Relaxed crystal structures

Cs3(B12H12)Br (R-3m), relaxed in r2SCAN:
{"group": "R-3m", "cell": {"a": 10.501, "c": 11.831}, "sites": [["Cs", "9d", 0.5, 0, 0.5], ["B", "18h", 0.0563, 0.9437, 0.3865], ["B", "18h", 0.0912, 0.9088, 0.5269], ["H", "18h", 0.0966, 0.9034, 0.3066], ["H", "18h", 0.1559, 0.8441, 0.5469], ["Br", "3a", 0, 0, 0]]}

Cs2PtH6 (Fm-3m), relaxed in r2SCAN:
{"group": "Fm-3m", "cell": {"a": 8.978}, "sites": [["Cs", "8c", 0.25, 0.25, 0.25], ["Pt", "4a", 0, 0, 0], ["H", "24e", 0.1828, 0, 0]]}

ZrPtH (Cmcm), relaxed in r2SCAN:
{"group": "Cmcm", "cell": {"a": 3.409, "b": 10.716, "c": 4.301}, "sites": [["Zr", "4c", 0, 0.1472, 0.25], ["Pt", "4c", 0, 0.4227, 0.25], ["H", "4c", 0, 0.7687, 0.25]]}

ZrPtH (P4/nmm), relaxed in PBEsol:
{"group": "P4/nmm", "origin": 2, "cell": {"a": 3.445, "c": 6.581}, "sites": [["Zr", "2c", 0.25, 0.25, 0.1853], ["Pt", "2c", 0.25, 0.25, 0.6166], ["H", "2a", 0.75, 0.25, 0]]}

ZrPtH (P4/nmm), relaxed in r2SCAN:
{"group": "P4/nmm", "origin": 2, "cell": {"a": 3.466, "c": 6.655}, "sites": [["Zr", "2c", 0.25, 0.25, 0.1862], ["Pt", "2c", 0.25, 0.25, 0.6182], ["H", "2a", 0.75, 0.25, 0]]}

CeNH (F-43m), relaxed in r2SCAN:
{"group": "F-43m", "cell": {"a": 5.422}, "sites": [["Ce", "4a", 0, 0, 0], ["N", "4c", 0.25, 0.25, 0.25], ["H", "4d", 0.75, 0.75, 0.75]]}

CeNH (F-43m), relaxed in PBEsol:
{"group": "F-43m", "cell": {"a": 5.378}, "sites": [["Ce", "4a", 0, 0, 0], ["N", "4c", 0.25, 0.25, 0.25], ["H", "4d", 0.75, 0.75, 0.75]]}

Zr2NH (P3m1), relaxed in r2SCAN:
{"group": "P3m1", "cell": {"a": 3.287, "c": 5.357}, "sites": [["N", "1a", 0, 0, 0], ["Zr", "1b", "1/3", "2/3", 0.2423], ["Zr", "1c", "2/3", "1/3", 0.7663], ["H", "1b", "1/3", "2/3", 0.6174]]}

CeNH (P4/nmm), relaxed in r2SCAN:
{"group": "P4/nmm", "origin": 2, "cell": {"a": 3.964, "c": 5.473}, "sites": [["Ce", "2c", 0.25, 0.25, 0.2074], ["N", "2a", 0.75, 0.25, 0], ["H", "2b", 0.75, 0.25, 0.5]]}

CeNH (R-3m), relaxed in r2SCAN:
{"group": "R-3m", "cell": {"a": 3.883, "c": 19.074}, "sites": [["Ce", "6c", 0, 0, 0.2413], ["N", "6c", 0, 0, 0.1193], ["H", "6c", 0, 0, 0.3702]]}
